Relaxed structures: amorphous SiO2/HfO2 with an oxide layer of 50% Ba and 50% Na

Each slab has the added oxide between SiO2 below and HfO2 above. Learned potentials melted, quenched and relaxed it. DFT then relaxed only its middle, for up to 12 steps.

A slab (Ba4Hf24Na4O102Si24), relaxed in r2SCAN:
158
Lattice="10.5 0 0 0 10.5 0 0 0 29" pbc="T T F"
O 5.884 4.93 5.346
O 6.747 2.186 5.433
O 7.482 9.965 5.499
O 4.007 6.961 5.631
O 6.456 7.503 5.644
O 4.28 2.982 5.795
O 2.08 8.963 5.839
O 2.395 1.121 5.915
Si 5.82 3.424 6.002
O 1.711 3.65 5.999
O 1.597 6.34 5.968
Si 5.43 6.338 6.074
Si 7.099 0.85 6.299
Si 2.645 7.499 6.321
Si 7.484 8.54 6.311
Si 2.865 2.581 6.436
O 9.919 5.189 6.418
O 8.898 7.745 6.357
Si 1.023 4.974 6.61
Si 1.762 10.338 6.669
O 0.201 0.15 6.999
O 5.765 0.5 7.199
Si 9.241 6.435 7.247
O 8.332 1.097 7.319
O 6.34 3.605 7.543
O 5.428 6.012 7.689
O 7.943 5.783 7.939
O 2.886 7.628 7.925
O 7.07 8.876 7.859
O 3.097 2.569 8.035
Si 9.657 0.679 8.129
O 2.472 10.2 8.113
O 1.308 4.886 8.212
Si 6.574 5.019 8.326
O 10.321 6.966 8.369
Si 6.027 9.979 8.449
Si 3.154 8.936 8.847
O 10.076 2.051 8.924
Si 2.289 3.763 9.026
O 4.735 9.194 8.977
O 9.439 10.246 9.446
O 6.446 0.319 9.736
O 3.388 4.597 9.866
O 6.82 4.838 9.919
O 9.421 4.149 10.003
Si 0.007 6.814 10.017
Si 10.244 2.821 10.248
O 1.365 3.075 10.248
O 2.662 9.015 10.395
O 1.373 6.096 10.559
O 9.03 6.453 10.669
O 0.187 8.27 10.681
Si 8.28 5.018 10.773
Si 9.58 0.132 11.037
Na 4.829 9.687 11.123
Ba 6.38 2.434 11.249
Si 2.838 5.524 11.18
O 9.526 1.797 11.323
O 3.994 6.705 11.382
Si 1.387 9.025 11.414
O 0.653 10.48 11.55
O 8.468 9.862 11.905
O 6.257 8.102 12.031
O 8.016 4.38 12.173
O 2.642 4.661 12.472
Si 5.08 7.017 12.611
O 6.144 0.078 12.765
Si 7.18 9.281 12.784
O 1.832 8.545 12.87
O 4.633 2.184 13.062
Ba 1.823 2.287 13.114
O 5.712 5.764 13.294
O 3.532 10.355 13.322
Si 4.898 0.742 13.673
O 4.271 7.922 13.731
Si 3.013 8.905 13.952
Ba 8.188 6.018 14.149
O 7.676 8.771 14.2
Na 4.042 4.61 14.323
O 0.149 6.91 14.501
O 0.861 3.775 14.977
O 0.078 1.164 15.052
O 5.338 0.527 15.169
O 2.525 8.974 15.469
Ba 9.998 9.231 15.601
Hf 0.861 5.622 15.715
O 2.959 1.903 15.834
O 2.964 5.722 15.977
Na 6.195 9.008 16.084
Hf 1.052 2.227 16.328
O 9.409 5.408 16.403
Hf 4.569 1.309 16.914
Na 8.247 2.343 16.864
O 1.216 0.14 17.389
O 6.582 0.7 17.375
O 1.336 7.135 17.495
O 6.617 7.135 17.459
O 7.17 4.149 17.608
O 1.575 4.173 17.561
Hf 2.506 9.025 17.561
Hf 2.98 5.716 17.934
Hf 8.207 5.903 17.912
O 3.971 10.261 17.883
O 10.239 2.349 18.028
O 4.611 2.837 18.119
O 9.247 7.72 18.2
O 3.809 7.646 18.319
O 9.062 0.05 18.829
O 4.607 5.38 19.023
Hf 7.175 0.294 19.148
Hf 5.96 3.832 19.126
Hf 0.41 0.52 19.177
Hf 0.521 3.828 19.218
Hf 5.636 7.246 19.176
O 9.691 5.356 19.255
Hf 0.249 7.19 19.255
O 1.364 9.077 19.493
O 1.724 5.605 19.705
O 6.995 5.715 19.737
O 6.668 8.959 19.728
O 1.543 2.108 19.799
O 7.036 2.181 19.79
O 0.418 0.346 21.379
O 5.669 0.343 21.381
O 0.414 3.833 21.389
O 5.665 3.833 21.383
O 0.416 7.332 21.379
O 5.667 7.333 21.377
O 2.942 0.336 21.57
O 8.192 0.339 21.577
O 2.939 3.832 21.583
O 8.19 3.836 21.586
O 2.938 7.33 21.567
O 8.189 7.338 21.574
Hf 1.822 2.083 21.869
Hf 7.074 2.087 21.871
Hf 1.822 5.58 21.868
Hf 7.074 5.586 21.866
Hf 1.826 9.084 21.856
Hf 7.077 9.088 21.864
Hf 4.408 0.333 22.96
Hf 9.662 0.337 22.964
Hf 4.41 3.831 22.966
Hf 9.658 3.835 22.972
Hf 4.407 7.33 22.956
Hf 9.658 7.336 22.961
O 0.45 2.083 23.343
O 5.698 2.085 23.34
O 0.449 5.588 23.34
O 5.698 5.585 23.332
O 0.45 9.088 23.323
O 5.698 9.084 23.328
O 3.259 2.079 23.395
O 8.51 2.086 23.4
O 3.26 5.586 23.392
O 8.508 5.591 23.394
O 3.259 9.081 23.381
O 8.511 9.087 23.392

A slab (Ba4Hf24Na4O102Si24), relaxed in r2SCAN:
158
Lattice="10.5 0 0 0 10.5 0 0 0 29" pbc="T T F"
O 0.84 8.941 5.256
O 9.098 7.178 5.498
O 3.725 9.862 5.519
O 5.346 7.885 5.575
O 6.382 10.398 5.709
O 1.665 0.791 5.822
O 8.989 4.465 5.76
O 8.192 1.866 5.915
O 2.261 3.598 5.987
O 4.191 5.452 5.951
O 6.791 5.821 5.976
Si 9.937 8.491 6.035
Si 2.143 9.735 5.96
Si 5.168 9.394 6.142
O 8.937 9.77 6.124
Si 8.383 5.905 6.245
Si 7.77 0.373 6.423
Si 5.375 6.476 6.373
Si 1.586 2.216 6.585
Si 9.028 3.075 6.612
O 0.037 2.566 6.791
Si 2.922 4.879 6.779
O 1.899 6.135 7.018
O 2.336 8.826 7.321
O 10.449 7.977 7.489
Si 1.474 7.513 7.797
O 5.347 9.317 7.771
O 8.534 5.994 7.87
O 7.542 0.557 8.019
O 2.355 1.893 7.971
O 5.153 6.781 7.97
O 8.458 3.424 8.11
O 3.437 4.273 8.21
Si 5.214 8.133 8.886
Si 2.932 2.97 9.025
Si 8.52 4.809 8.98
O 1.818 7.137 9.362
O 6.651 7.823 9.639
Si 7.831 0.662 9.674
O 9.916 4.897 9.726
O 1.53 3.346 9.859
O 7.271 5.189 9.937
O 4.362 8.843 10.04
O 9.379 0.186 10.076
O 3.768 2.163 10.128
O 7.799 2.168 10.353
O 3.576 5.249 10.497
O 6.573 10.397 10.471
O 1.643 0.451 10.735
Si 0.454 4.161 10.71
Si 2.425 6.301 10.662
Si 7.041 6.64 10.658
Si 5.209 9.764 11.132
Si 0.158 10.35 11.107
O 0.033 8.72 11.296
Si 2.927 1.317 11.361
O 1.156 5.467 11.445
O 8.394 7.041 11.447
O 5.758 6.402 11.627
O 4.189 0.343 11.72
O 9.979 3.252 11.682
Si 8.367 2.729 11.809
O 3.033 7.383 11.773
Ba 5.005 3.852 11.991
Si 9.385 8.069 12.288
O 7.531 3.928 12.4
Si 4.576 7.281 12.383
O 5.327 8.749 12.424
O 10.447 0.427 12.616
O 2.758 2.287 12.595
O 8.423 9.307 12.795
O 8.161 1.492 12.85
Na 9.129 5.292 12.919
Si 9.029 0.231 13.408
O 9.934 7.252 13.539
Na 1.615 6.469 13.607
O 4.343 6.535 13.758
O 9.006 0.159 14.97
Ba 3.271 2.575 15.35
O 2.438 5.084 15.281
Na 4.523 9.704 15.397
Hf 4.11 6.018 15.732
Ba 8.071 8.294 15.666
Na 7.67 1.796 15.764
O 5.323 4.513 15.783
O 5.265 1.189 16.017
O 5.196 7.735 16.056
Ba 0.339 4.573 17.022
O 9.466 2.358 17.45
O 9.436 6.767 17.375
O 1.721 2.248 17.489
O 1.703 6.751 17.588
O 9.49 9.702 17.648
O 6.897 2.699 17.679
O 6.851 6.284 17.702
O 1.527 9.737 17.724
O 4.299 9.705 17.715
O 6.8 9.673 17.704
Hf 5.826 4.417 17.82
O 4.28 5.915 17.908
Hf 0.192 0.892 18.049
Hf 5.485 0.956 17.965
O 4.326 3.102 18.108
Hf 5.477 7.988 18.073
Hf 0.245 8.101 18.148
Hf 2.744 2.599 19.21
Hf 8.289 2.726 19.178
O 9.25 4.524 19.154
Hf 8.248 6.271 19.185
Hf 2.756 6.364 19.218
Hf 2.923 9.742 19.224
Hf 8.14 9.746 19.277
O 4.01 0.972 19.424
O 4.029 7.969 19.486
O 9.357 0.956 19.575
O 1.939 4.489 19.552
O 9.35 8.006 19.624
O 1.484 0.958 19.717
O 6.82 0.963 19.654
O 6.718 4.492 19.677
O 6.808 8.001 19.695
O 1.523 8.018 19.769
O 2.713 2.733 21.37
O 7.961 2.744 21.361
O 2.715 6.239 21.368
O 7.965 6.23 21.361
O 2.711 9.735 21.369
O 7.959 9.732 21.36
O 0.187 2.737 21.555
O 5.435 2.737 21.556
O 0.19 6.238 21.56
O 5.438 6.236 21.554
O 0.185 9.737 21.555
O 5.434 9.737 21.557
Hf 6.551 0.987 21.844
Hf 6.558 4.487 21.847
Hf 6.554 7.987 21.843
Hf 1.304 0.987 21.851
Hf 1.307 4.487 21.852
Hf 1.306 7.988 21.853
Hf 9.22 2.736 22.945
Hf 3.975 6.235 22.95
Hf 9.219 6.234 22.947
Hf 9.218 9.735 22.944
Hf 3.973 2.735 22.951
Hf 3.969 9.735 22.952
O 2.678 0.985 23.323
O 7.928 0.988 23.309
O 2.684 4.488 23.322
O 7.931 4.489 23.322
O 2.681 7.988 23.325
O 7.929 7.984 23.313
O 5.121 0.987 23.376
O 10.368 0.986 23.373
O 5.125 4.486 23.374
O 10.372 4.485 23.375
O 5.123 7.985 23.373
O 10.37 7.988 23.377

A slab (Ba4Hf24Na4O102Si24), relaxed in r2SCAN:
158
Lattice="10.5 0 0 0 10.5 0 0 0 29" pbc="T T F"
O 9.739 0.756 5.301
O 1.187 9.284 5.431
O 9.006 8.667 5.629
O 8.738 3.546 5.728
O 8.251 6.157 5.713
Si 10.173 9.781 5.887
O 3.973 8.956 6.03
O 6.047 0.08 6.146
O 2.245 6.961 6.088
Si 9.345 2.083 6.212
O 5.645 2.652 6.238
O 3.972 4.904 6.237
O 6.487 8.022 6.299
Si 2.411 8.58 6.303
Si 8.047 7.609 6.426
Si 8.325 4.835 6.65
Si 5.438 9.182 6.706
O 3.032 2.526 6.756
Si 6.451 1.424 6.95
O 0.265 2.458 6.878
Si 4.377 3.445 6.869
Si 2.793 5.747 7.016
O 8.058 1.578 7.072
Si 1.647 2.975 7.51
O 1.712 4.614 7.488
O 6.914 4.845 7.496
O 10.213 9.863 7.508
O 9.506 5.06 7.762
O 2.159 9.079 7.839
O 8.411 7.379 8.035
O 3.34 6.514 8.329
O 5.422 9.258 8.349
O 4.755 3.789 8.43
O 0.404 7.352 8.432
O 5.941 1.275 8.483
Si 0.667 8.96 8.452
Si 9.608 6.411 8.661
O 1.731 2.239 8.94
Si 6.05 4.673 8.877
Si 5.653 10.461 9.366
O 5.489 5.955 9.694
Si 3.928 6.524 9.849
O 10.147 3.434 9.909
O 7.176 4.027 9.881
O 0.596 9.467 9.966
O 8.331 1.79 10.147
O 7.026 10.038 10.117
O 9.231 6.125 10.157
Si 1.005 2.641 10.366
Si 8.598 3.369 10.405
O 4.479 0.033 10.485
O 4.233 7.939 10.59
O 3.028 5.589 10.774
Si 7.817 0.602 11.078
O 0.73 1.236 11.236
O 1.929 3.514 11.338
Ba 7.562 7.499 11.256
Si 0.172 10.203 11.332
O 9.063 10.164 11.531
Si 4.377 9.262 11.55
O 8.616 3.703 11.988
Si 2.003 5.228 12.05
O 6.896 1.123 12.248
O 0.381 5.222 12.228
O 5.621 9.214 12.549
O 3.055 9.456 12.453
Na 3.137 2.043 12.616
O 2.089 6.936 12.584
O 0.597 9.285 12.598
Na 6.427 3.326 12.83
Si 9.516 4.758 12.918
Si 1.918 8.435 13.076
O 8.507 5.985 13.165
O 2.772 4.598 13.391
O 4.928 1.692 14.009
Hf 6.461 0.124 14.073
O 9.839 3.846 14.236
O 8.352 0.792 14.399
O 5.036 4.734 14.736
O 1.999 8.503 14.703
Si 3.419 4.745 14.851
O 6.766 8.889 14.931
Hf 8.868 2.449 15.264
O 7.129 3.348 15.337
Ba 7.675 6.466 15.38
Na 4.535 8.223 15.379
Hf 5.28 2.74 15.664
O 3.174 3.403 15.813
O 2.892 5.957 15.829
Na 9.009 9.825 16.014
O 6.06 0.863 16.127
O 10.162 6.609 16.182
Hf 1.374 7.366 16.294
O 9.77 1.651 16.779
Ba 1.789 1.221 17.097
O 8.177 4.832 17.528
O 1.076 8.972 17.475
O 5.024 3.642 17.621
O 1.092 3.965 17.557
O 4.762 8.829 17.597
Hf 2.913 4.711 17.861
O 7.855 9.559 17.863
Hf 5.974 10.432 17.907
Hf 10.072 5.154 18.223
O 1.655 6.435 18.241
O 4.081 1.048 18.289
Hf 6.371 5.074 18.378
O 4.44 6.075 18.414
O 6.752 6.914 18.989
O 6.527 1.452 19.095
O 9.713 7.008 19.054
Hf 4.706 7.877 19.309
Hf 0.994 8.154 19.328
Ba 9.047 1.642 19.367
Hf 4.824 2.479 19.429
Hf 8.163 8.318 19.372
O 3.153 3.793 19.602
O 9.836 4.161 19.83
O 2.893 8.759 19.809
O 6.294 4.005 19.922
O 6.237 9.247 19.861
O 9.931 9.416 19.872
O 1.114 2.712 21.512
O 4.639 2.713 21.514
O 8.127 2.71 21.517
O 1.129 7.963 21.51
O 4.649 7.965 21.507
O 8.139 7.962 21.512
O 1.131 5.238 21.71
O 4.637 5.239 21.711
O 8.133 5.241 21.716
O 1.13 10.491 21.703
O 4.634 10.492 21.701
O 8.133 10.492 21.71
Hf 2.881 4.132 21.994
Hf 6.384 4.127 22.003
Hf 9.879 4.126 22.001
Hf 2.883 9.381 21.987
Hf 6.385 9.377 21.991
Hf 9.88 9.377 21.994
Hf 1.126 1.464 23.095
Hf 4.631 1.463 23.096
Hf 8.129 1.464 23.103
Hf 1.135 6.715 23.096
Hf 4.639 6.718 23.095
Hf 8.137 6.717 23.102
O 2.88 0.323 23.513
O 6.376 0.317 23.518
O 9.881 0.318 23.52
O 2.873 2.762 23.462
O 6.378 2.76 23.48
O 9.872 2.761 23.478
O 2.885 5.576 23.519
O 6.384 5.572 23.527
O 9.888 5.57 23.524
O 2.89 8.015 23.459
O 6.389 8.014 23.471
O 9.885 8.013 23.473

A slab (Ba4Hf24Na4O102Si24), relaxed in r2SCAN:
158
Lattice="10.5 0 0 0 10.5 0 0 0 29" pbc="T T F"
O 0.157 7.94 5.428
O 8.508 2.124 5.461
O 2.84 7.321 5.511
O 8 7.351 5.472
O 0.565 1.267 5.615
O 2.162 9.77 5.625
O 5.884 2.443 5.7
O 5.411 6.386 5.676
O 3.276 1.653 5.832
O 7.429 4.682 5.829
O 9.048 9.944 5.827
Si 1.643 8.293 6.008
Si 9.534 1 6.094
Si 7.337 3.072 6.134
Si 6.974 6.236 6.147
Si 9.2 8.319 6.078
Si 1.981 0.748 6.241
Si 3.934 6.487 6.37
O 3.195 5.057 6.595
Si 4.66 1.943 6.65
O 4.979 0.571 7.466
O 1.437 8.235 7.605
O 9.583 1.3 7.697
O 7.467 2.858 7.742
O 4.41 3.12 7.739
O 7.012 6.582 7.749
O 9.196 7.953 7.681
O 4.149 7.168 7.812
O 1.915 0.639 7.886
Si 3.121 4.091 7.883
O 1.792 3.168 8.015
O 7.395 0.229 8.312
Si 8.22 1.629 8.5
Si 5.835 0.018 8.719
Si 8.152 7.243 8.709
Si 1.863 1.843 8.978
O 8.929 5.824 9.011
O 5.485 8.997 9.133
O 3.271 4.901 9.284
Si 4.505 7.69 9.261
Si 1.521 8.078 9.259
O 0.885 6.61 9.67
O 3.055 8.138 9.821
O 3.202 1.902 9.855
O 5.636 0.979 10.025
O 0.639 1.724 9.99
O 8.588 2.171 9.971
Si 10.098 5.706 10.072
O 5.186 6.471 10.092
O 7.926 7.95 10.131
O 0.784 9.166 10.237
O 0.017 4.175 10.304
O 5.237 3.637 10.389
Si 4.384 5.061 10.489
Si 4.621 2.14 10.577
Si 9.996 2.658 10.634
O 9.469 6.218 11.497
Si 8.482 7.543 11.664
Si 0.5 9.311 11.871
O 3.877 5.219 11.971
O 4.369 1.805 12.11
O 9.508 8.703 12.105
O 9.849 2.591 12.216
Na 6.609 10.067 12.196
O 0.411 0.315 12.441
O 7.328 7.441 12.728
O 1.565 8.41 12.722
Ba 1.518 5.314 12.822
O 8.305 0.522 13.2
Si 9.719 1.228 13.185
Si 4.614 1.663 13.693
Ba 6.03 5.399 13.784
O 5.549 0.379 14.007
O 5.202 3.057 14.307
Si 1.702 8.49 14.43
O 7.963 4.141 14.643
O 3.347 1.445 14.66
O 10.013 1.777 14.672
O 3.226 8.926 14.81
Na 7.157 1.864 14.91
O 0.801 4.261 14.909
O 1.499 6.929 14.877
O 0.531 9.396 14.981
Ba 8.505 8.865 15.053
Na 1.346 0.87 15.514
Hf 9.505 3.583 15.596
O 3.39 5.001 15.704
Hf 4.51 10.223 15.814
Hf 4.021 3.143 16.106
Hf 1.434 5.475 16.363
Na 3.908 7.205 16.379
O 5.979 9.094 16.413
O 5.257 1.495 16.705
O 2.475 2.2 16.874
O 9.948 5.072 16.99
O 8.944 2.642 17.283
O 9.102 8.3 17.365
O 3.635 9.66 17.526
O 5.265 3.849 17.664
O 2.003 7.069 17.785
O 5.525 6.874 17.881
O 1.936 4.336 18.079
Hf 5.615 8.799 18.543
O 1.341 0.36 18.583
O 6.443 0.161 18.716
Hf 5.696 1.948 18.684
Hf 1.984 2.261 18.748
Ba 9.119 0.283 18.847
Hf 9.163 4.032 18.809
Hf 2.133 9.053 18.827
O 7.777 5.529 18.86
Hf 9.07 7.181 18.897
Hf 5.669 5.298 18.999
O 10.421 5.612 19.43
Hf 1.972 5.81 19.41
O 3.851 2.289 19.501
O 0.17 2.758 19.529
O 7.312 2.891 19.467
O 0.357 8.212 19.549
O 7.347 8.152 19.525
O 3.839 8.341 19.597
O 3.879 5.567 19.707
O 2.065 4.247 21.16
O 9.063 4.248 21.155
O 5.562 4.254 21.158
O 2.065 9.495 21.159
O 5.563 9.503 21.156
O 9.06 9.498 21.156
O 9.063 6.971 21.347
O 2.062 1.718 21.352
O 5.562 1.726 21.35
O 9.063 1.721 21.352
O 2.062 6.968 21.353
O 5.562 6.976 21.357
Hf 0.314 2.835 21.641
Hf 3.812 2.838 21.641
Hf 7.313 2.839 21.639
Hf 0.313 8.084 21.639
Hf 3.811 8.087 21.643
Hf 7.313 8.089 21.639
Hf 2.062 0.249 22.743
Hf 9.061 0.25 22.741
Hf 5.562 0.252 22.74
Hf 2.062 5.498 22.745
Hf 5.562 5.502 22.744
Hf 9.062 5.501 22.739
O 0.312 4.205 23.113
O 3.813 4.206 23.116
O 7.313 4.207 23.113
O 0.311 9.454 23.11
O 3.814 9.456 23.116
O 7.313 9.457 23.114
O 0.312 1.396 23.171
O 3.812 1.398 23.167
O 7.311 1.399 23.165
O 0.31 6.647 23.168
O 3.81 6.648 23.171
O 7.315 6.649 23.166

A slab (Ba4Hf24Na4O102Si24), relaxed in r2SCAN:
158
Lattice="10.5 0 0 0 10.5 0 0 0 29" pbc="T T F"
O 2.934 7.616 5.279
O 2.021 5.082 5.433
O 2.283 10.496 5.647
O 10.009 3.853 5.798
O 4.697 5.555 5.837
Si 3.159 6.142 5.963
O 1.854 2.555 6.052
O 7.084 4.106 6.053
Si 1.091 3.98 6.231
Si 2.674 8.983 6.161
O 6.705 0.15 6.411
Si 2.622 1.268 6.631
O 4.266 1.364 6.619
Si 8.585 3.684 6.644
O 9.384 10.019 6.608
Si 6.032 5.204 6.727
O 4.204 9.258 6.738
Si 5.177 0.056 7.018
O 8.49 2.088 6.988
O 6.965 6.523 6.981
O 1.292 8.655 6.992
Si 8.154 0.487 7.139
O 9.471 7.399 7.211
Si 10.236 8.835 7.404
O 2.877 6.383 7.55
O 1.141 4.42 7.797
O 8.774 4.814 7.825
Si 8.352 6.4 7.843
O 2.164 1.002 8.191
O 5.543 4.683 8.201
Si 2.068 5.465 8.613
O 5.476 10.496 8.581
O 8.065 0.122 8.717
O 10.206 9.215 8.984
O 4.279 2.349 9.259
Si 4.622 3.948 9.372
O 3.153 4.626 9.441
O 8.075 6.76 9.371
Si 6.703 10.336 9.606
Si 3.066 1.274 9.669
O 1.362 6.446 9.725
Na 10.492 1.927 9.751
O 3.51 7.858 10.126
O 6.104 8.92 10.146
O 3.791 10.447 10.423
O 1.982 1.854 10.645
Si 10.214 9.162 10.595
O 5.357 4.259 10.749
Si 4.532 8.996 10.675
Si 2.088 7.457 10.835
O 6.987 0.761 10.885
Si 8.393 6.693 10.949
O 1.258 8.884 11.021
O 9.603 0.073 11.14
O 9.43 7.907 11.235
O 8.844 2.554 11.371
O 9.044 5.248 11.353
Si 8.353 1.003 11.793
O 7.105 7.046 11.803
Si 8.584 3.941 12.236
O 4.807 8.582 12.23
O 2.265 6.885 12.309
Si 5.509 4.413 12.373
O 7.08 4.203 12.632
O 5.093 5.942 12.79
Si 5.839 7.379 12.784
Ba 2.36 3.115 12.89
O 4.76 3.346 13.246
O 8.05 0.748 13.296
O 0.721 5.281 13.478
Na 1.741 9.766 13.578
O 9.298 3.697 13.651
Si 1.818 6.489 13.901
O 6.407 7.981 14.125
Ba 5.294 0.18 14.388
O 2.916 1.209 14.44
Na 8.88 7.193 14.46
Si 10.491 4.32 14.602
O 1.053 7.771 14.571
O 2.933 5.708 14.707
O 0.807 3.029 15.087
O 0.656 10.487 15.409
Ba 8.799 1.481 15.663
O 10.009 5.349 15.708
O 7.165 6.025 15.764
O 4.274 8.571 15.829
Ba 5.277 4.243 15.936
O 6.008 1.872 16.062
Hf 2.086 1.283 16.187
Hf 6.06 7.659 16.188
Hf 0.515 8.809 16.547
O 6.997 9.373 16.465
Na 1.968 5.275 16.666
O 9.3 7.834 16.665
O 3.825 0.418 16.922
O 8.047 3.815 17.09
Hf 8.687 5.693 17.215
O 2.438 2.972 17.374
O 1.866 7.458 17.385
O 9.75 10.287 17.647
Hf 3.527 8.859 17.681
O 4.816 7.002 17.759
O 1.739 10.039 17.78
Hf 5.399 1.29 17.854
O 10.195 2.756 18.032
Hf 8.177 9.147 18.049
O 7.376 7.113 18.124
O 7.32 0.827 18.297
O 5.734 3.217 18.496
O 10.316 5.547 18.562
Hf 8.257 2.672 18.733
O 5.166 9.469 18.803
Hf 1.319 3.298 18.991
O 10.46 8.435 19.218
Hf 1.195 6.85 19.273
Hf 5.843 7.278 19.492
Hf 0.395 10.436 19.481
O 2.319 5.022 19.553
O 1.8 1.488 19.73
O 2.978 8.066 19.702
O 4.597 1.384 19.901
O 9.435 1.363 19.879
O 7.804 4.256 19.876
O 7.391 8.968 19.907
Hf 5.672 3.527 20.483
O 4.976 5.556 20.509
Hf 5.779 10.325 20.643
O 6.861 1.911 20.806
O 7.276 6.692 20.997
O 5.253 8.215 21.232
O 1.726 10.024 21.23
O 1.361 3.379 21.355
O 1.58 6.639 21.37
O 9.737 9.999 21.354
Hf 2.937 1.387 21.492
Hf 8.543 1.244 21.644
O 3.986 3.206 21.645
Hf 8.576 5.067 21.61
O 9.622 6.857 21.608
Hf 2.88 5 21.669
Hf 3.168 8.424 21.679
O 9.232 3.163 21.849
O 4.164 10.348 21.917
Hf 8.239 8.367 22.015
O 7.236 10.16 22.013
O 6.667 4.58 22.389
Hf 5.794 6.444 22.468
O 3.798 6.59 22.73
Hf 0.544 10.097 22.943
Hf 0.368 3.212 23.049
Hf 0.483 6.75 23.069
O 1.756 1.429 23.155
O 9.752 1.247 23.337
O 1.837 8.475 23.309
O 1.749 4.854 23.378
O 9.773 5.038 23.39
O 7.069 7.57 23.42
O 9.81 8.507 23.494

A slab (Ba4Hf24Na4O102Si24), relaxed in r2SCAN:
158
Lattice="10.5 0 0 0 10.5 0 0 0 29" pbc="T T F"
O 0.076 7.246 5.205
O 2.615 6.814 5.381
O 7.717 6.801 5.734
O 3.907 4.44 5.786
O 1.752 9.341 5.847
O 5.443 2.107 5.872
O 6.523 4.466 5.923
O 3.986 0.092 6.031
O 5.176 6.732 6.023
Si 1.427 7.761 5.957
Si 9.23 7.217 6.134
Si 3.738 6.014 6.214
O 6.92 10.473 6.217
Si 5.208 3.607 6.349
O 9.103 8.836 6.32
Si 6.545 5.991 6.49
Si 5.449 0.635 6.551
Si 2.524 10.424 6.779
O 1.488 1.186 7.005
Si 8.323 10.082 6.988
O 9.348 0.839 7.19
O 10.342 3.313 7.219
O 9.539 5.99 7.178
O 1.266 7.563 7.573
Si 0.108 1.765 7.699
O 3.376 6.123 7.799
O 5.057 3.62 7.965
Si 10.142 4.735 7.999
O 6.45 5.825 8.141
O 5.37 0.556 8.171
O 2.964 9.984 8.298
O 7.96 9.428 8.414
O 1.083 5.178 8.61
Si 2.001 6.512 8.57
Si 5.653 4.68 9.028
Si 4.172 0.146 9.176
O 9.164 4.428 9.246
O 0.296 1.645 9.288
Na 1.024 9.475 9.655
O 4.526 5.339 9.941
O 2.388 7.426 9.881
O 4.619 9.197 9.899
O 6.611 3.794 9.97
Si 7.997 9.268 10.022
O 3.68 1.141 10.341
O 9.581 8.995 10.546
O 7.277 0.033 10.714
O 7.571 7.803 10.669
Si 9.516 4.73 10.806
Si 3.555 8.284 10.762
Si 0.143 2.051 10.87
O 9.965 6.298 10.87
O 0.211 3.658 11.16
O 9.23 1.547 11.361
Si 9.083 7.595 11.401
O 2.648 9.511 11.418
O 1.349 1.276 11.593
Si 6.782 3.855 11.582
Si 4.261 5.501 11.562
Si 2.868 0.641 11.734
O 4.333 7.207 11.68
O 8.263 4.532 11.797
Si 7.812 0.999 11.96
O 2.897 4.93 12.024
O 6.854 2.331 12.136
O 5.628 4.798 12.192
Na 1.38 6.38 12.812
O 9.125 7.665 12.954
O 3.437 1.103 13.117
O 7.966 0.194 13.291
Na 1.707 3.468 13.261
O 2.263 8.156 13.821
Ba 6.469 8.364 13.815
Ba 0.012 9.583 14.329
O 0.625 5.16 14.496
O 6.406 5.961 14.766
O 3.411 5.933 14.945
O 10.24 1.672 14.952
O 5.382 0.091 15.093
O 5.01 3.065 15.066
Si 2.991 7.544 15.092
Hf 3.888 1.393 15.254
Ba 7.563 1.762 15.45
O 2.09 2.961 15.583
Ba 8.87 5.932 15.632
O 4.362 8.243 15.597
O 8.462 8.611 15.654
O 1.983 0.466 15.779
Hf 5.205 4.893 15.796
Si 0.974 1.766 15.977
Hf 1.776 4.994 16.014
O 1.852 7.495 16.323
Hf 5.164 9.536 16.941
O 6.797 4.385 17.058
O 4.301 0.99 17.206
O 3.641 4.858 17.262
O 0.358 5.114 17.339
O 7.05 0.136 17.356
O 0.459 1.976 17.502
Hf 8.329 8.847 17.568
O 10.255 9.896 17.602
O 6.408 8.174 17.727
Hf 1.529 8.843 17.871
O 9.179 7.158 18.056
O 3.464 9.278 18.063
O 8.462 2.265 18.905
O 2.823 2.489 18.941
Hf 10.242 0.954 19.021
Hf 7.073 3.989 18.971
Hf 3.524 0.699 19.099
O 5.747 2.463 19.107
Hf 3.475 4.26 19.131
Hf 10.46 5.984 19.105
Hf 6.948 0.906 19.224
O 1.186 7.572 19.177
O 1.599 10.471 19.484
O 8.664 10.187 19.608
O 1.718 4.925 19.707
O 8.741 4.922 19.674
O 5.353 4.976 19.657
Na 5.629 7.362 19.661
O 5.284 10.255 19.671
O 3.478 1.02 21.326
O 6.984 1.016 21.324
O 10.487 1.021 21.326
O 3.473 6.269 21.308
O 6.984 6.262 21.305
O 10.49 6.268 21.307
O 3.485 3.74 21.519
O 6.985 3.734 21.51
O 10.485 3.739 21.519
O 3.484 8.993 21.509
O 6.985 8.989 21.503
O 10.488 8.993 21.509
Hf 8.735 4.85 21.793
Hf 1.735 4.856 21.798
Hf 5.236 4.85 21.793
Hf 1.735 10.112 21.806
Hf 5.236 10.106 21.801
Hf 8.737 10.106 21.802
Hf 3.485 2.27 22.913
Hf 6.985 2.267 22.909
Hf 10.485 2.269 22.913
Hf 3.483 7.518 22.894
Hf 6.986 7.515 22.889
Hf 10.487 7.516 22.894
O 1.734 0.974 23.289
O 5.235 0.971 23.279
O 8.735 0.969 23.281
O 1.735 3.418 23.332
O 5.238 3.416 23.331
O 8.732 3.414 23.331
O 1.734 6.223 23.272
O 5.234 6.222 23.259
O 8.736 6.219 23.261
O 1.736 8.666 23.326
O 5.237 8.662 23.321
O 8.734 8.659 23.319
